Relaxed structures: LaY3P4

One point defect at a time was put into LaY3P4: La-on-Y antisite (site 1 of 2); Y vacancy (site 2 of 2). The perfect cell has 32 atoms. Its lattice was held, and the atoms relaxed.

A neutral La-on-Y antisite (site 1 of 2) in LaY3P4 (I4/mmm), 32-atom cell, relaxed in PBE (VASP):
{"group": "I-42m", "cell": {"a": 8.169, "c": 23.046}, "sites": [["La", "2a", 0, 0, 0], ["La", "8i", 0.2495, 0.2495, 0.6256], ["P", "4e", 0, 0, 0.1282], ["P", "4e", 0, 0, 0.3748], ["P", "8h", 0, 0.5, 0.1251], ["P", "8i", 0.2452, 0.2452, 0.4972], ["P", "8i", 0.2499, 0.2499, 0.2526], ["Y", "2b", 0, 0, 0.5], ["Y", "4c", 0, 0.5, 0], ["Y", "4d", 0, 0.5, 0.25], ["Y", "4e", 0, 0, 0.2509], ["Y", "8i", 0.2492, 0.2492, 0.3744]]}

A neutral Y vacancy (site 2 of 2) in LaY3P4 (I4/mmm), 32-atom cell, relaxed in PBE (VASP):
{"group": "I4/mmm", "cell": {"a": 8.169, "c": 23.046}, "sites": [["La", "4c", 0, 0.5, 0], ["La", "4e", 0, 0, 0.2494], ["P", "4e", 0, 0, 0.1235], ["P", "4e", 0, 0, 0.3764], ["P", "8f", 0.25, 0.25, 0.25], ["P", "8g", 0, 0.5, 0.1274], ["P", "8h", 0.2409, 0.2409, 0], ["Y", "2a", 0, 0, 0], ["Y", "4d", 0, 0.5, 0.25], ["Y", "16m", 0.248, 0.248, 0.3759]]}
